Relaxed crystal structures

Pd2Pb (Pnma), relaxed in r2SCAN:
{"group": "Pnma", "cell": {"a": 6.695, "b": 3.711, "c": 8.833}, "sites": [["Pd", "4c", 0.093, 0.25, 0.2107], ["Pb", "4c", 0.1953, 0.25, 0.9005], ["Pd", "4c", 0.1162, 0.25, 0.589]]}

RhPdPb (Pnma), relaxed in r2SCAN:
{"group": "Pnma", "cell": {"a": 5.682, "b": 4.454, "c": 8.186}, "sites": [["Pd", "4c", 0.0332, 0.25, 0.2306], ["Pb", "4c", 0.2093, 0.25, 0.9032], ["Rh", "4c", 0.19, 0.25, 0.5732]]}

ScNiPb (Pnma), relaxed in r2SCAN:
{"group": "Pnma", "cell": {"a": 6.718, "b": 4.475, "c": 7.527}, "sites": [["Sc", "4c", 0.0118, 0.25, 0.2167], ["Ni", "4c", 0.2953, 0.25, 0.9253], ["Pb", "4c", 0.2081, 0.25, 0.5914]]}

PtAuPb (Cmcm), relaxed in r2SCAN:
{"group": "Cmcm", "cell": {"a": 4.121, "b": 10.729, "c": 5.576}, "sites": [["Pt", "4c", 0, 0.3837, 0.25], ["Au", "4a", 0, 0, 0], ["Pb", "4c", 0, 0.7003, 0.25]]}

LiIrPb (Pnma), relaxed in r2SCAN:
{"group": "Pnma", "cell": {"a": 9.494, "b": 4.373, "c": 5.451}, "sites": [["Li", "4c", -0.0443, 0.25, 0.1129], ["Pb", "4c", 0.2756, 0.25, 0.9208], ["Ir", "4c", 0.0682, 0.25, 0.5817]]}

IrAgPb (Pnma), relaxed in r2SCAN:
{"group": "Pnma", "cell": {"a": 7.095, "b": 4.085, "c": 8.175}, "sites": [["Ag", "4c", 0.0777, 0.25, 0.23], ["Pb", "4c", 0.2126, 0.25, 0.9092], ["Ir", "4c", 0.1115, 0.25, 0.584]]}

PdAuPb (Pnma), relaxed in r2SCAN:
{"group": "Pnma", "cell": {"a": 7.15, "b": 3.458, "c": 9.579}, "sites": [["Pd", "4c", 0.1341, 0.25, 0.2097], ["Pb", "4c", 0.1664, 0.25, 0.9071], ["Au", "4c", 0.0811, 0.25, 0.604]]}

ScCuPb (Pnma), relaxed in r2SCAN:
{"group": "Pnma", "cell": {"a": 6.992, "b": 4.445, "c": 7.723}, "sites": [["Sc", "4c", -0.0007, 0.25, 0.2276], ["Cu", "4c", 0.3455, 0.25, 0.9224], ["Pb", "4c", 0.2468, 0.25, 0.5892]]}

PdAuPb (Pnma), relaxed in r2SCAN:
{"group": "Pnma", "cell": {"a": 7.116, "b": 3.508, "c": 9.667}, "sites": [["Au", "4c", 0.0819, 0.25, 0.2012], ["Pb", "4c", 0.2231, 0.25, 0.9158], ["Pd", "4c", 0.1169, 0.25, 0.6186]]}

PtCdPb (Pnma), relaxed in r2SCAN:
{"group": "Pnma", "cell": {"a": 6.951, "b": 3.924, "c": 9.79}, "sites": [["Cd", "4c", -0.0251, 0.25, 0.2088], ["Pt", "4c", 0.3114, 0.25, 0.8395], ["Pb", "4c", 0.2016, 0.25, 0.5477]]}

MgPtPb (Pnma), relaxed in r2SCAN:
{"group": "Pnma", "cell": {"a": 6.753, "b": 3.962, "c": 9.521}, "sites": [["Mg", "4c", -0.0281, 0.25, 0.2177], ["Pt", "4c", 0.3105, 0.25, 0.8342], ["Pb", "4c", 0.2101, 0.25, 0.5454]]}
